Relaxed structures from a DFT study of Se on Si's site at the single Shockley stacking fault (4,2) on (0001) in SiC (P63mc)

They can include metastable forms and reference structures, such as a clean host or a free molecule. Learned potentials proposed many of the starting structures, and made any amorphous part.

A guest at one site (C144SeSi143), relaxed in r2SCAN:
288
Lattice="9.2357 -5.3322 0 0 10.6644 0 -1.5393 -0.8887 30.214" pbc="T T T"
Si 4.618 -2.666 0
Si 7.696 -2.666 0.001
Si 0 0 0.001
Si 3.078 0 0
Si 6.157 0 0
Si 1.539 2.666 0
Si 4.618 2.666 0
Si 7.696 2.666 0.001
Si 0 5.332 0
Si 3.078 5.332 0
Si 6.157 5.332 0.001
Si 1.539 7.998 0.001
C 4.618 -2.666 1.893
C 7.696 -2.666 1.894
C 0 0 1.894
C 3.078 0 1.894
C 6.157 0 1.893
C 1.539 2.666 1.894
C 4.618 2.666 1.893
C 7.696 2.666 1.894
C 0 5.332 1.893
C 3.078 5.332 1.893
C 6.157 5.332 1.894
C 1.539 7.998 1.894
Si 6.157 -3.555 2.517
Si 1.539 -0.889 2.517
Si 4.618 -0.889 2.516
Si 7.696 -0.889 2.516
Si 0 1.777 2.517
Si 3.078 1.777 2.517
Si 6.157 1.777 2.516
Si 1.539 4.443 2.516
Si 4.618 4.443 2.516
Si 7.696 4.443 2.517
Si 0 7.11 2.517
Si 3.079 7.109 2.516
C 6.157 -3.555 4.405
C 1.539 -0.889 4.405
C 4.618 -0.889 4.404
C 7.696 -0.889 4.404
C 0 1.777 4.405
C 3.078 1.777 4.405
C 6.157 1.777 4.404
C 1.539 4.444 4.404
C 4.618 4.443 4.404
C 7.696 4.443 4.405
C 0 7.11 4.405
C 3.079 7.109 4.404
Si 7.696 -4.444 5.03
Si 3.079 -1.778 5.029
Si 6.157 -1.777 5.029
Si 1.539 0.888 5.03
Si 4.618 0.888 5.029
Si 7.696 0.889 5.029
Si 0 3.555 5.029
Si 3.078 3.555 5.029
Si 6.157 3.554 5.029
Si 1.54 6.221 5.029
Si 4.618 6.22 5.029
Si 0 8.887 5.03
C 7.696 -4.444 6.918
C 3.08 -1.778 6.916
C 6.158 -1.777 6.916
C 1.539 0.889 6.918
C 4.618 0.888 6.916
C 7.695 0.889 6.916
C 0 3.556 6.916
C 3.078 3.555 6.916
C 6.156 3.554 6.916
C 1.54 6.221 6.916
C 4.617 6.22 6.916
C 0 8.887 6.918
Si 4.62 -2.668 7.546
Si 7.696 -2.665 7.546
Si 0 0 7.549
Si 3.079 -0.001 7.546
Si 6.157 0 7.549
Si 1.539 2.667 7.546
Si 4.615 2.665 7.546
Si 7.695 2.665 7.546
Si 0 5.335 7.546
Si 3.078 5.332 7.549
Si 6.156 5.331 7.546
Si 1.54 7.998 7.546
C 4.623 -2.669 9.437
C 7.697 -2.663 9.439
C 0 0 9.445
C 3.08 -0.003 9.439
C 6.157 0 9.444
C 1.538 2.669 9.439
C 4.613 2.663 9.437
C 7.693 2.665 9.439
C 0 5.338 9.437
C 3.078 5.332 9.444
C 6.155 5.33 9.439
C 1.542 7.998 9.439
Si 7.691 -4.441 10.06
Si 3.086 -1.782 10.057
Si 6.158 -1.778 10.067
Si 1.545 0.892 10.06
Si 4.616 0.888 10.067
Si 7.696 0.89 10.067
Si 0 3.563 10.057
Si 3.077 3.554 10.067
Si 6.15 3.55 10.057
Si 1.539 6.222 10.067
Si 4.619 6.22 10.067
Si 0 8.881 10.06
C 7.683 -4.436 11.948
C 3.09 -1.784 11.939
C 1.552 0.896 11.948
C 6.146 3.548 11.939
C 0 3.568 11.939
C 0 8.872 11.948
C 6.158 -1.777 11.958
C 4.618 0.887 11.958
C 7.695 0.889 11.958
C 3.077 3.555 11.958
C 1.54 6.221 11.958
C 4.618 6.219 11.958
Si 1.545 -0.892 12.543
Si 0 1.784 12.543
Si 7.69 4.44 12.543
Si 6.153 -3.552 12.583
Si 4.62 -0.889 12.581
Si 7.696 -0.887 12.581
Si 3.083 1.78 12.583
Si 6.156 1.776 12.581
Si 1.54 4.445 12.581
Si 4.616 4.443 12.581
Si 0 7.104 12.583
Si 3.08 7.108 12.581
C 1.679 -0.97 14.445
C 0 1.939 14.446
C 7.556 4.363 14.445
C 6.161 -3.557 14.481
C 4.628 -0.893 14.474
C 7.694 -0.878 14.474
C 3.075 1.775 14.481
C 6.149 1.77 14.474
C 4.607 4.44 14.474
C 1.541 4.454 14.474
C 0 7.114 14.481
C 3.087 7.102 14.474
Se 0 0 14.59
Si 4.616 -2.665 15.112
Si 7.667 -2.633 15.135
Si 3.122 0.009 15.135
Si 6.157 0 15.106
Si 7.682 2.624 15.135
Si 1.569 2.699 15.135
Si 4.619 2.667 15.112
Si 0 5.33 15.112
Si 3.079 5.332 15.106
Si 6.114 5.341 15.135
Si 1.553 7.956 15.135
C 4.616 -2.665 16.998
C 7.693 -2.666 17.005
C 3.08 0.002 17.005
C 6.157 0 16.996
C 1.542 2.666 17.005
C 4.619 2.667 16.998
C 7.698 2.663 17.005
C 0 5.33 16.998
C 3.078 5.332 16.996
C 6.155 5.335 17.005
C 1.538 7.995 17.005
C 0 0 17.084
Si 7.713 -4.453 17.633
Si 3.076 -1.776 17.633
Si 6.154 -1.778 17.637
Si 1.522 0.879 17.633
Si 4.619 0.891 17.637
Si 7.698 0.886 17.637
Si 0 3.552 17.633
Si 3.081 3.555 17.637
Si 6.159 3.556 17.633
Si 1.538 6.218 17.637
Si 4.616 6.223 17.637
Si 0 8.906 17.633
C 7.687 -4.438 19.535
C 3.077 -1.777 19.526
C 6.154 -1.776 19.527
C 1.549 0.894 19.535
C 4.621 0.89 19.527
C 7.696 0.885 19.527
C 0 3.553 19.526
C 3.081 3.557 19.527
C 6.159 3.556 19.525
C 1.539 6.217 19.527
C 4.615 6.222 19.527
C 0 8.876 19.535
Si 0 0 20.14
Si 4.615 -2.665 20.151
Si 7.694 -2.668 20.153
Si 3.079 0.003 20.153
Si 6.157 0 20.152
Si 1.542 2.665 20.153
Si 4.62 2.667 20.151
Si 7.699 2.664 20.153
Si 0 5.329 20.151
Si 3.078 5.332 20.152
Si 6.157 5.335 20.153
Si 1.537 7.996 20.153
C 4.618 -2.666 22.037
C 7.696 -2.664 22.039
C 0 0 22.034
C 3.08 -0.001 22.039
C 6.157 0 22.038
C 1.539 2.668 22.039
C 4.618 2.666 22.037
C 7.695 2.665 22.039
C 0 5.332 22.037
C 3.078 5.332 22.038
C 6.155 5.331 22.039
C 1.541 7.997 22.039
Si 6.157 -3.555 22.668
Si 1.538 -0.888 22.667
Si 4.618 -0.889 22.67
Si 7.697 -0.889 22.67
Si 0 1.776 22.667
Si 3.078 1.777 22.668
Si 6.157 1.777 22.67
Si 1.539 4.444 22.67
Si 4.618 4.443 22.67
Si 7.697 4.444 22.667
Si 0 7.11 22.668
Si 3.079 7.109 22.67
C 6.157 -3.555 24.561
C 1.539 -0.889 24.561
C 4.618 -0.889 24.562
C 7.696 -0.888 24.562
C 0 1.777 24.561
C 3.078 1.777 24.561
C 6.156 1.777 24.562
C 1.539 4.444 24.562
C 4.617 4.443 24.562
C 7.696 4.443 24.561
C 0 7.109 24.561
C 3.079 7.109 24.562
Si 4.618 -2.667 25.185
Si 7.697 -2.666 25.184
Si 0 0 25.184
Si 3.078 0 25.184
Si 6.157 0 25.185
Si 1.539 2.666 25.184
Si 4.617 2.666 25.185
Si 7.696 2.666 25.184
Si 0 5.332 25.185
Si 3.078 5.332 25.185
Si 6.157 5.332 25.184
Si 1.539 7.998 25.184
C 4.618 -2.666 27.073
C 7.696 -2.666 27.072
C 0 0 27.072
C 3.078 0 27.072
C 6.157 0 27.073
C 1.539 2.666 27.072
C 4.618 2.666 27.073
C 7.696 2.666 27.072
C 0 5.332 27.073
C 3.078 5.332 27.073
C 6.157 5.332 27.072
C 1.539 7.998 27.072
Si 7.696 -4.444 27.697
Si 3.078 -1.778 27.697
Si 6.157 -1.778 27.697
Si 1.539 0.888 27.697
Si 4.618 0.888 27.697
Si 7.696 0.889 27.697
Si 0 3.555 27.697
Si 3.078 3.555 27.697
Si 6.157 3.555 27.697
Si 1.539 6.221 27.697
Si 4.618 6.221 27.697
Si 0 8.887 27.697
C 7.696 -4.444 29.585
C 3.078 -1.778 29.585
C 6.157 -1.778 29.585
C 1.539 0.889 29.584
C 4.618 0.889 29.585
C 7.696 0.889 29.585
C 0 3.555 29.585
C 3.078 3.555 29.585
C 6.157 3.555 29.585
C 1.539 6.221 29.585
C 4.618 6.221 29.585
C 0 8.887 29.585

A guest at one site (C144SeSi143), relaxed in r2SCAN:
288
Lattice="9.2357 -5.3322 0 0 10.6644 0 -1.5393 -0.8887 30.214" pbc="T T T"
Si 7.695 -2.667 0.001
Si 3.078 -0.001 0.001
Si 6.156 -0.001 0.001
Si 1.538 2.665 0.001
Si 4.617 2.665 0.001
Si 7.695 2.665 0.001
Si -0.001 5.332 0.001
Si 3.078 5.332 0.001
Si 6.156 5.331 0.001
Si 1.538 7.998 0.001
Si 4.617 7.998 0.001
Si -0.001 10.664 0.001
C 4.617 -2.667 1.893
C 7.695 -2.667 1.893
C -0.001 -0.001 1.893
C 3.077 -0.001 1.893
C 6.156 -0.001 1.893
C 1.538 2.665 1.893
C 4.617 2.665 1.893
C 7.695 2.665 1.893
C -0.001 5.331 1.893
C 3.077 5.331 1.893
C 6.156 5.331 1.893
C 1.538 7.998 1.893
Si 6.156 -3.556 2.518
Si 1.538 -0.889 2.518
Si 4.617 -0.89 2.518
Si 7.695 -0.89 2.517
Si -0.001 1.777 2.518
Si 3.077 1.777 2.518
Si 6.156 1.777 2.517
Si 1.538 4.443 2.518
Si 4.617 4.443 2.517
Si 7.695 4.443 2.518
Si -0.001 7.109 2.518
Si 3.077 7.109 2.517
C 6.156 -3.556 4.404
C 1.538 -0.89 4.405
C 4.617 -0.89 4.404
C 7.695 -0.89 4.404
C -0.001 1.777 4.405
C 3.077 1.777 4.405
C 6.156 1.776 4.404
C 1.538 4.443 4.404
C 4.617 4.443 4.404
C 7.695 4.443 4.405
C -0.001 7.109 4.404
C 3.077 7.109 4.404
Si 7.695 -4.444 5.031
Si 3.078 -1.778 5.031
Si 6.156 -1.778 5.031
Si 1.538 0.888 5.031
Si 4.617 0.888 5.031
Si 7.695 0.888 5.03
Si -0.001 3.554 5.031
Si 3.077 3.554 5.031
Si 6.156 3.554 5.031
Si 1.538 6.22 5.031
Si 4.616 6.22 5.03
Si -0.001 8.886 5.031
C 7.695 -4.444 6.917
C 3.078 -1.779 6.918
C 6.156 -1.778 6.917
C 1.538 0.888 6.917
C 4.617 0.887 6.917
C 7.695 0.888 6.916
C -0.001 3.555 6.918
C 3.077 3.554 6.917
C 6.155 3.553 6.917
C 1.538 6.22 6.917
C 4.616 6.22 6.916
C -0.002 8.886 6.917
Si 4.618 -2.668 7.548
Si 7.695 -2.667 7.549
Si -0.002 -0.001 7.548
Si 3.078 -0.001 7.548
Si 6.156 -0.001 7.549
Si 1.538 2.665 7.548
Si 4.616 2.665 7.549
Si 7.694 2.665 7.548
Si -0.001 5.333 7.548
Si 3.077 5.332 7.549
Si 6.155 5.331 7.548
Si 1.538 7.997 7.549
C 4.621 -2.669 9.439
C 7.696 -2.667 9.442
C -0.002 -0.001 9.44
C 3.078 -0.001 9.441
C 6.156 -0.001 9.443
C 1.538 2.666 9.441
C 4.614 2.664 9.44
C 7.692 2.664 9.439
C -0.001 5.336 9.439
C 3.077 5.332 9.443
C 6.154 5.329 9.439
C 1.538 7.999 9.442
Si 7.691 -4.448 10.063
Si 3.084 -1.78 10.059
Si 6.158 -1.779 10.068
Si 1.538 0.888 10.061
Si 4.617 0.887 10.068
Si 7.694 0.889 10.068
Si 0 3.56 10.059
Si 3.077 3.555 10.068
Si 6.153 3.552 10.067
Si 1.539 6.222 10.068
Si 4.617 6.218 10.068
Si -0.007 8.885 10.063
C 7.69 -4.448 11.95
C 3.091 -1.782 11.945
C 0.003 3.567 11.945
C 6.153 3.552 11.948
C -0.007 8.884 11.95
C 6.159 -1.779 11.956
C 1.535 0.886 11.957
C 4.617 0.887 11.955
C 7.695 0.89 11.957
C 3.077 3.555 11.955
C 1.539 6.223 11.956
C 4.618 6.219 11.957
Si 1.539 -0.909 12.532
Si -0.018 1.787 12.532
Si 6.158 -3.557 12.586
Si 4.624 -0.888 12.585
Si 7.696 -0.886 12.583
Si 3.083 1.78 12.581
Si 6.155 1.781 12.587
Si 1.543 4.448 12.585
Si 4.62 4.44 12.587
Si 7.692 4.441 12.601
Si -0.001 7.111 12.586
Si 3.081 7.107 12.583
C 1.656 -0.989 14.402
C -0.029 1.928 14.402
C 6.149 -3.559 14.475
C 4.636 -0.891 14.476
C 7.696 -0.877 14.475
C 3.087 1.782 14.464
C 6.156 1.771 14.476
C 4.612 4.445 14.476
C 7.643 4.413 14.453
C 1.546 4.46 14.476
C -0.007 7.105 14.475
C 3.089 7.103 14.475
Si 4.617 -2.667 15.104
Si 7.649 -2.64 15.1
Si 3.111 0.014 15.112
Si 6.161 0.007 15.102
Si 1.568 2.687 15.112
Si 4.626 2.67 15.096
Si 7.694 2.682 15.096
Si -0.001 5.332 15.104
Si 3.087 5.332 15.102
Si 6.169 5.322 15.096
Si 1.538 7.944 15.1
Se 0.409 0.236 15.266
C 4.614 -2.669 16.994
C 7.693 -2.671 16.99
C 3.087 -0.01 17.002
C 6.157 -0.003 16.993
C 1.535 2.678 17.002
C 4.614 2.664 16.992
C 7.689 2.659 16.992
C -0.004 5.33 16.994
C 3.075 5.333 16.993
C 6.147 5.329 16.992
C 1.533 7.998 16.99
C -0.029 -0.017 17.155
Si 3.08 -1.781 17.63
Si 6.15 -1.777 17.627
Si 1.567 0.904 17.642
Si 4.622 0.886 17.629
Si 7.692 0.884 17.622
Si -0.002 3.557 17.63
Si 3.079 3.56 17.629
Si 6.155 3.553 17.625
Si 1.536 6.214 17.627
Si 4.612 6.219 17.622
Si 7.649 -4.437 17.65
Si -0.018 8.842 17.65
C 7.69 -4.439 19.535
C 3.076 -1.779 19.524
C 6.155 -1.777 19.521
C 1.549 0.894 19.536
C 4.619 0.889 19.523
C 7.695 0.887 19.52
C -0.003 3.553 19.524
C 3.08 3.556 19.523
C 6.157 3.554 19.522
C 1.538 6.219 19.521
C 4.616 6.22 19.52
C 0.001 8.879 19.535
Si 4.616 -2.668 20.146
Si 0.003 0.002 20.148
Si 6.157 0 20.147
Si 4.618 2.666 20.148
Si -0.002 5.331 20.146
Si 3.078 5.332 20.147
Si 7.693 -2.662 20.153
Si 3.082 0 20.153
Si 1.541 2.669 20.153
Si 7.692 2.662 20.151
Si 6.152 5.33 20.151
Si 1.542 7.993 20.153
C 4.618 -2.667 22.034
C 7.695 -2.665 22.038
C 0 0 22.035
C 3.08 -0.002 22.038
C 6.157 -0.001 22.034
C 1.539 2.668 22.038
C 4.617 2.666 22.035
C 7.695 2.665 22.036
C -0.001 5.332 22.034
C 3.078 5.332 22.034
C 6.155 5.331 22.036
C 1.54 7.996 22.038
Si 6.156 -3.555 22.667
Si 1.539 -0.889 22.667
Si 4.618 -0.89 22.668
Si 7.696 -0.888 22.668
Si 0 1.778 22.667
Si 3.078 1.777 22.667
Si 6.155 1.776 22.667
Si 1.539 4.445 22.668
Si 4.616 4.442 22.667
Si 7.695 4.443 22.667
Si -0.001 7.109 22.667
Si 3.079 7.109 22.668
C 6.156 -3.555 24.559
C 1.539 -0.889 24.559
C 4.618 -0.89 24.56
C 7.696 -0.889 24.56
C -0.001 1.777 24.559
C 3.078 1.777 24.56
C 6.156 1.777 24.56
C 1.538 4.444 24.56
C 4.617 4.443 24.56
C 7.696 4.443 24.559
C -0.001 7.109 24.559
C 3.079 7.109 24.56
Si 4.617 -2.667 25.185
Si 7.696 -2.666 25.184
Si -0.001 -0.001 25.184
Si 3.078 -0.001 25.184
Si 6.156 -0.001 25.185
Si 1.539 2.666 25.184
Si 4.617 2.665 25.184
Si 7.695 2.665 25.184
Si -0.001 5.332 25.185
Si 3.078 5.332 25.185
Si 6.156 5.331 25.184
Si 1.539 7.998 25.184
C 4.617 -2.667 27.071
C 7.696 -2.667 27.071
C -0.001 -0.001 27.071
C 3.078 -0.001 27.071
C 6.156 -0.001 27.071
C 1.538 2.666 27.071
C 4.617 2.665 27.071
C 7.696 2.665 27.071
C -0.001 5.332 27.071
C 3.078 5.332 27.071
C 6.156 5.332 27.071
C 1.538 7.998 27.071
Si 7.696 -4.444 27.697
Si 3.078 -1.778 27.697
Si 6.156 -1.778 27.697
Si 1.538 0.888 27.697
Si 4.617 0.888 27.697
Si 7.696 0.888 27.697
Si -0.001 3.554 27.697
Si 3.078 3.554 27.697
Si 6.156 3.554 27.697
Si 1.538 6.22 27.697
Si 4.617 6.22 27.697
Si -0.001 8.886 27.697
C 7.695 -4.444 29.584
C 3.078 -1.778 29.584
C 6.156 -1.778 29.584
C 1.538 0.888 29.584
C 4.617 0.888 29.584
C 7.695 0.888 29.584
C -0.001 3.554 29.584
C 3.078 3.554 29.584
C 6.156 3.554 29.584
C 1.538 6.22 29.584
C 4.617 6.22 29.584
C -0.001 8.886 29.584

A guest at one site (C144SeSi143), relaxed in r2SCAN:
288
Lattice="9.2357 -5.3322 0 0 10.6644 0 -1.5393 -0.8887 30.214" pbc="T T T"
Si 7.695 -2.668 -0.002
Si 3.076 -0.001 -0.003
Si 6.155 -0.002 -0.002
Si 9.234 -0.001 -0.002
Si 1.537 2.665 -0.003
Si 4.616 2.665 -0.002
Si 7.694 2.665 -0.002
Si 3.076 5.331 -0.002
Si 6.155 5.331 -0.002
Si 9.234 5.331 -0.002
Si 1.537 7.997 -0.002
Si 4.616 7.997 -0.002
C 4.616 -2.667 1.891
C 7.695 -2.668 1.891
C -0.002 -0.001 1.891
C 3.077 -0.001 1.891
C 6.155 -0.001 1.891
C 1.537 2.665 1.891
C 4.616 2.665 1.891
C 7.694 2.665 1.891
C -0.002 5.331 1.891
C 3.077 5.331 1.891
C 6.155 5.331 1.891
C 1.537 7.997 1.891
Si 6.155 -3.556 2.511
Si 1.537 -0.89 2.511
Si 4.616 -0.89 2.51
Si 7.695 -0.89 2.51
Si -0.002 1.776 2.511
Si 3.077 1.776 2.511
Si 6.155 1.776 2.51
Si 1.537 4.442 2.51
Si 4.616 4.442 2.51
Si 7.694 4.442 2.511
Si -0.002 7.108 2.511
Si 3.077 7.108 2.51
C 6.155 -3.556 4.399
C 1.538 -0.89 4.399
C 4.616 -0.89 4.398
C 7.694 -0.89 4.398
C -0.002 1.776 4.399
C 3.077 1.776 4.399
C 6.155 1.776 4.398
C 1.537 4.442 4.398
C 4.616 4.442 4.398
C 7.694 4.442 4.399
C -0.002 7.108 4.399
C 3.077 7.108 4.398
Si 7.694 -4.445 5.02
Si 3.077 -1.779 5.02
Si 6.155 -1.778 5.02
Si 1.538 0.888 5.02
Si 4.616 0.887 5.02
Si 7.694 0.887 5.02
Si -0.002 3.554 5.02
Si 3.077 3.554 5.02
Si 6.155 3.553 5.02
Si 1.538 6.219 5.02
Si 4.615 6.219 5.02
Si -0.002 8.885 5.02
C 7.694 -4.444 6.908
C 3.078 -1.78 6.908
C 6.156 -1.777 6.908
C 1.538 0.888 6.908
C 4.617 0.887 6.908
C 7.693 0.887 6.908
C -0.002 3.555 6.908
C 3.076 3.555 6.908
C 6.154 3.553 6.908
C 1.539 6.219 6.908
C 4.615 6.219 6.908
C -0.002 8.885 6.908
Si 4.619 -2.669 7.534
Si 7.694 -2.665 7.534
Si -0.002 -0.001 7.533
Si 3.079 -0.002 7.534
Si 6.155 -0.001 7.538
Si 1.538 2.667 7.534
Si 4.613 2.663 7.534
Si 7.693 2.664 7.534
Si -0.002 5.335 7.534
Si 3.077 5.331 7.538
Si 6.153 5.33 7.534
Si 1.539 7.996 7.534
C 4.623 -2.671 9.426
C 7.695 -2.664 9.426
C -0.002 -0.001 9.426
C 3.08 -0.004 9.426
C 6.155 -0.001 9.435
C 1.537 2.669 9.426
C 4.609 2.661 9.426
C 7.691 2.664 9.426
C -0.002 5.339 9.426
C 3.077 5.331 9.435
C 6.152 5.329 9.426
C 1.541 7.996 9.426
Si 7.69 -4.442 10.038
Si 3.086 -1.784 10.039
Si 1.541 0.89 10.038
Si 6.146 3.548 10.04
Si -0.002 3.565 10.039
Si -0.002 8.881 10.038
Si 6.157 -1.779 10.056
Si 4.615 0.886 10.056
Si 7.694 0.889 10.056
Si 3.075 3.553 10.056
Si 1.538 6.221 10.056
Si 4.617 6.218 10.056
C 7.69 -4.442 11.925
C 3.092 -1.787 11.921
C 6.157 -1.779 11.949
C 1.542 0.89 11.925
C 4.615 0.886 11.949
C 7.694 0.889 11.949
C 6.14 3.545 11.922
C -0.002 3.571 11.921
C 3.075 3.553 11.949
C 1.538 6.222 11.949
C 4.617 6.218 11.949
C -0.002 8.88 11.925
Si 1.552 -0.898 12.503
Si -0.002 1.793 12.503
Si 7.681 4.434 12.503
Si 6.155 -3.556 12.573
Si 4.617 -0.891 12.574
Si 7.695 -0.888 12.574
Si 3.077 1.776 12.573
Si 6.154 1.776 12.574
Si 1.537 4.444 12.574
Si 4.615 4.441 12.574
Si -0.002 7.108 12.573
Si 3.078 7.108 12.574
C 1.613 -0.934 14.365
C -0.002 1.864 14.365
C 7.62 4.399 14.366
C 6.157 -3.557 14.469
C 4.616 -0.893 14.468
C 7.697 -0.888 14.468
C 3.075 1.775 14.469
C 6.153 1.778 14.468
C 1.535 4.444 14.468
C 4.616 4.439 14.468
C -0.002 7.11 14.469
C 3.08 7.11 14.468
Se -0.001 -0.001 15.005
Si 4.615 -2.667 15.113
Si 7.673 -2.654 15.115
Si 3.099 0.01 15.115
Si 6.155 -0.001 15.107
Si 7.694 2.64 15.116
Si 1.558 2.678 15.115
Si 4.617 2.666 15.113
Si -0.002 5.329 15.113
Si 3.077 5.331 15.107
Si 6.133 5.343 15.116
Si 1.538 7.972 15.115
C 4.615 -2.667 16.996
C 7.699 -2.678 16.996
C 3.065 0 16.996
C 6.155 -0.001 16.99
C 1.532 2.654 16.996
C 4.617 2.665 16.996
C 7.701 2.674 16.996
C -0.002 5.33 16.996
C 3.076 5.331 16.99
C 6.167 5.332 16.996
C 1.531 8.007 16.996
C -0.002 -0.002 17.508
Si 3.072 -1.776 17.641
Si 6.158 -1.78 17.635
Si 4.614 0.886 17.635
Si 7.694 0.89 17.635
Si -0.002 3.548 17.641
Si 3.074 3.552 17.635
Si 6.16 3.556 17.641
Si 1.538 6.222 17.635
Si 4.618 6.218 17.635
Si 7.692 -4.444 17.72
Si 1.539 0.888 17.719
Si -0.002 8.883 17.72
C 3.07 -1.775 19.534
C 6.149 -1.772 19.525
C 4.624 0.889 19.525
C 7.691 0.879 19.525
C -0.002 3.546 19.534
C 3.082 3.56 19.525
C 6.161 3.557 19.534
C 1.54 6.211 19.525
C 4.607 6.221 19.525
C 7.636 -4.411 19.597
C 1.595 0.921 19.597
C -0.002 8.819 19.597
Si -0.002 -0.001 20.069
Si 4.613 -2.666 20.153
Si 7.68 -2.658 20.182
Si 3.092 0.006 20.181
Si 6.155 -0.001 20.153
Si 7.693 2.648 20.182
Si 1.551 2.675 20.181
Si 4.619 2.667 20.153
Si -0.002 5.327 20.153
Si 3.076 5.331 20.153
Si 6.14 5.338 20.181
Si 1.539 7.98 20.182
C 4.619 -2.669 22.041
C -0.002 -0.001 22.017
C 6.155 -0.001 22.042
C 4.613 2.663 22.041
C -0.002 5.334 22.041
C 3.077 5.331 22.042
C 7.694 -2.656 22.059
C 3.086 -0.007 22.059
C 1.537 2.676 22.059
C 7.685 2.659 22.059
C 6.145 5.325 22.059
C 1.547 7.991 22.059
Si 6.157 -3.557 22.675
Si 1.531 -0.886 22.666
Si 4.62 -0.894 22.679
Si 7.696 -0.885 22.68
Si -0.002 1.768 22.666
Si 3.075 1.775 22.675
Si 6.15 1.775 22.679
Si 1.536 4.447 22.679
Si 4.612 4.438 22.679
Si 7.701 4.446 22.666
Si -0.002 7.11 22.675
Si 3.082 7.107 22.679
C 6.155 -3.556 24.568
C 1.537 -0.89 24.564
C 4.619 -0.893 24.57
C 7.695 -0.886 24.57
C -0.002 1.775 24.564
C 3.076 1.776 24.568
C 6.151 1.774 24.57
C 1.537 4.446 24.57
C 4.612 4.44 24.57
C 7.695 4.443 24.564
C -0.002 7.108 24.568
C 3.081 7.107 24.57
Si 4.618 -2.669 25.191
Si 7.696 -2.667 25.185
Si -0.002 -0.001 25.185
Si 3.076 -0.003 25.185
Si 6.155 -0.001 25.192
Si 1.536 2.665 25.185
Si 4.614 2.663 25.191
Si 7.693 2.666 25.185
Si -0.002 5.334 25.191
Si 3.077 5.331 25.192
Si 6.156 5.329 25.185
Si 1.538 7.998 25.185
C 4.617 -2.668 27.078
C 7.695 -2.667 27.074
C -0.002 -0.001 27.074
C 3.077 -0.002 27.074
C 6.155 -0.001 27.078
C 1.537 2.665 27.074
C 4.615 2.664 27.078
C 7.694 2.665 27.074
C -0.002 5.332 27.078
C 3.077 5.331 27.078
C 6.155 5.331 27.074
C 1.538 7.997 27.074
Si 7.695 -4.445 27.696
Si 3.077 -1.779 27.697
Si 6.156 -1.779 27.698
Si 1.537 0.887 27.696
Si 4.615 0.887 27.698
Si 7.694 0.888 27.698
Si -0.002 3.553 27.697
Si 3.076 3.553 27.698
Si 6.155 3.553 27.697
Si 1.537 6.22 27.698
Si 4.617 6.219 27.698
Si -0.002 8.886 27.696
C 7.694 -4.445 29.584
C 3.077 -1.779 29.585
C 6.156 -1.779 29.586
C 1.537 0.887 29.584
C 4.616 0.887 29.586
C 7.694 0.888 29.586
C -0.002 3.553 29.585
C 3.076 3.553 29.586
C 6.155 3.554 29.585
C 1.537 6.22 29.586
C 4.616 6.219 29.586
C -0.002 8.886 29.584
